Relaxed structures: CdS/Zn0.75Cd0.25Se0.875Te0.125 on InP(001)

Each layer is strained to the substrate's lattice, and an alloy is one quasirandom cell.

A superlattice of the two layers (Cd29S24Se20Te4Zn19), relaxed in r2SCAN:
96
Lattice="8.3226 0 0 0 8.3226 0 0 0 34.6766" pbc="T T T"
Cd 4.16 4.075 0.734
Cd 0.007 4.157 0.68
Cd 0.032 8.321 0.672
Cd 4.132 0.086 0.787
S 2.048 0.018 2.222
S 6.274 0.017 2.161
S 2.066 4.143 2.182
S 6.263 4.142 2.167
Cd 2.077 6.228 3.636
Cd 6.243 6.243 3.61
Cd 2.056 2.095 3.683
Cd 6.264 2.077 3.655
S 4.168 2.083 5.096
S 8.314 2.084 5.145
S 4.167 6.238 5.081
S 8.314 6.236 5.094
Cd 4.157 8.317 6.546
Cd 4.159 4.166 6.558
Cd 8.318 4.177 6.583
Cd 8.32 8.305 6.571
S 2.085 4.164 8.03
S 6.231 4.164 8.027
S 2.085 8.319 8.018
S 6.23 8.318 8.014
Cd 2.081 2.075 9.484
Cd 6.232 2.076 9.473
Cd 2.082 6.247 9.49
Cd 6.231 6.246 9.481
S 4.162 2.078 10.946
S 8.312 2.066 10.931
S 4.162 6.244 10.949
S 8.312 6.256 10.934
Cd 4.178 -0.001 12.41
Cd 8.291 0.001 12.417
Cd 4.165 4.161 12.405
Cd 8.305 4.16 12.366
S 2.059 4.164 13.821
S 2.077 8.319 13.837
S 6.251 4.165 13.857
S 6.23 8.319 13.914
Cd 2.073 2.083 15.27
Cd 6.239 2.108 15.347
Cd 2.054 6.239 15.283
Cd 6.251 6.216 15.362
S 0.027 2.064 16.778
S 4.123 2.182 16.764
S 4.12 6.135 16.756
S 0.026 6.259 16.814
Zn 0.021 0.021 18.004
Zn 0.087 4.142 17.95
Zn 4.055 4.163 18.029
Cd 4.131 8.313 18.117
Te 6.274 4.159 19.43
Se 1.918 0.011 19.543
Se 6.388 0.006 19.489
Se 2.027 4.147 19.459
Zn 1.917 6.22 20.832
Zn 6.296 2.006 20.901
Zn 1.995 2.097 20.884
Zn 6.397 6.321 20.889
Se 4.152 2.057 22.113
Te 4.145 6.264 22.193
Se 8.297 2.071 22.351
Se 0.006 6.251 22.409
Zn 8.295 4.132 23.729
Zn 8.3 0.031 23.776
Cd 4.206 4.046 23.831
Cd 4.19 0.116 23.88
Se 1.945 0.134 25.227
Se 1.945 4.039 25.182
Se 6.38 0.011 25.343
Se 6.395 4.152 25.299
Cd 2.028 6.237 26.62
Zn 1.997 2.101 26.666
Zn 6.325 2.105 26.678
Zn 6.326 6.219 26.674
Se 4.148 2.168 27.908
Se 4.263 6.155 28.009
Se 0.014 2.068 28.113
Se 8.247 6.26 28.203
Zn 4.099 4.133 29.392
Cd 4.181 0.03 29.479
Zn 8.314 0.034 29.523
Zn 0.071 4.132 29.459
Se 2.093 4.139 30.857
Te 6.236 4.123 30.913
Se 1.984 0.02 30.952
Se 6.351 0.033 30.993
Zn 2.002 6.219 32.226
Zn 2.069 2.097 32.316
Zn 6.36 6.314 32.337
Zn 6.261 2.005 32.445
Se 0.038 2.081 33.733
Se 4.132 2.057 33.703
Se 0.047 6.235 33.72
Te 4.148 6.264 33.721
